Relaxed crystal structures

K2VCl4F2 (C2/m), relaxed in r2SCAN+rVV10:
{"group": "C2/m", "cell": {"a": 10.832, "b": 6.923, "c": 6.857, "beta": 129.1}, "sites": [["K", "4i", 0.2509, 0, 0.7881], ["V", "2a", 0, 0, 0], ["Cl", "8j", 0.0261, 0.2397, 0.266], ["F", "4i", 0.2086, 0, 0.1675]]}

LiCdVF6 (P-31c), relaxed in r2SCAN+rVV10:
{"group": "P-31c", "cell": {"a": 5.102, "c": 9.501}, "sites": [["Cd", "2b", 0, 0, 0], ["Li", "2c", "1/3", "2/3", 0.25], ["V", "2d", "2/3", "1/3", 0.25], ["F", "12i", 0.3591, 0.009, 0.1374]]}

Li2V3F8 (R-3m), relaxed in r2SCAN+rVV10:
{"group": "R-3m", "cell": {"a": 6.128, "c": 13.903}, "sites": [["V", "9d", 0.5, 0, 0.5], ["Li", "6c", 0, 0, 0.3859], ["F", "6c", 0, 0, 0.2497], ["F", "18h", 0.833, 0.167, 0.4236]]}

LiVF3 (R-3), relaxed in r2SCAN+rVV10:
{"group": "R-3", "cell": {"a": 5.017, "c": 14.371}, "sites": [["Li", "6c", 0, 0, 0.3543], ["V", "6c", 0, 0, 0.1587], ["F", "18f", 0.3107, -0.0059, 0.2522]]}

Ag6V2F9 (P3), relaxed in r2SCAN+rVV10:
{"group": "P3", "cell": {"a": 5.037, "c": 10.547}, "sites": [["V", "1b", "1/3", "2/3", 0.115], ["V", "1c", "2/3", "1/3", 0.9045], ["F", "3d", 0.3784, 0.0003, 0.01], ["F", "3d", 0.319, 0.3608, 0.2239], ["F", "3d", 0.3601, 0.3222, 0.7965], ["Ag", "3d", 0.3272, -0.0023, 0.4047], ["Ag", "1a", 0, 0, 0.6226], ["Ag", "1b", "1/3", "2/3", 0.6234], ["Ag", "1c", "2/3", "1/3", 0.6058]]}

LiVF3 (P-31c), relaxed in r2SCAN+rVV10:
{"group": "P-31c", "cell": {"a": 4.979, "c": 9.759}, "sites": [["V", "2a", 0, 0, 0.25], ["V", "2c", "1/3", "2/3", 0.25], ["Li", "4f", "1/3", "2/3", 0.9639], ["F", "12i", 0.3309, 0.3412, 0.1215]]}

NaV2F6 (P-31m), relaxed in r2SCAN+rVV10:
{"group": "P-31m", "cell": {"a": 5.298, "c": 4.642}, "sites": [["Na", "1a", 0, 0, 0], ["V", "2d", "1/3", "2/3", 0.5], ["F", "6k", 0.3536, 0, 0.2773]]}

NaV2F6 (C2/m), relaxed in r2SCAN+rVV10:
{"group": "C2/m", "cell": {"a": 5.336, "b": 8.735, "c": 4.828, "beta": 89.6}, "sites": [["Na", "2a", 0, 0, 0], ["V", "4h", 0, 0.3381, 0.5], ["F", "4i", 0.3501, 0, 0.2617], ["F", "8j", 0.8265, 0.177, 0.2845]]}

NaV2F6 (P-31m), relaxed in r2SCAN+rVV10:
{"group": "P-31m", "cell": {"a": 5.192, "c": 4.827}, "sites": [["Na", "1a", 0, 0, 0], ["V", "2d", "1/3", "2/3", 0.5], ["F", "6k", 0.3515, 0, 0.2769]]}

NaV2F6 (C2/m), relaxed in r2SCAN:
{"group": "C2/m", "cell": {"a": 5.345, "b": 8.764, "c": 4.919, "beta": 89.61}, "sites": [["Na", "2a", 0, 0, 0], ["V", "4h", 0, 0.338, 0.5], ["F", "4i", 0.3508, 0, 0.2659], ["F", "8j", 0.8265, 0.1772, 0.2879]]}

NaV2F6 (C2/m), relaxed in PBE+U:
{"group": "C2/m", "cell": {"a": 5.432, "b": 8.937, "c": 5.096, "beta": 89.65}, "sites": [["Na", "2a", 0, 0, 0], ["V", "4h", 0, 0.3376, 0.5], ["F", "4i", 0.3535, 0, 0.2715], ["F", "8j", 0.8266, 0.1781, 0.2923]]}

NaV2F6 (P312), relaxed in PBE+U:
{"group": "P312", "cell": {"a": 5.408, "c": 4.952}, "sites": [["Na", "1a", 0, 0, 0], ["V", "1d", "1/3", "2/3", 0.5], ["V", "1f", "2/3", "1/3", 0.5], ["F", "6l", 0.3657, 0.0182, 0.285]]}
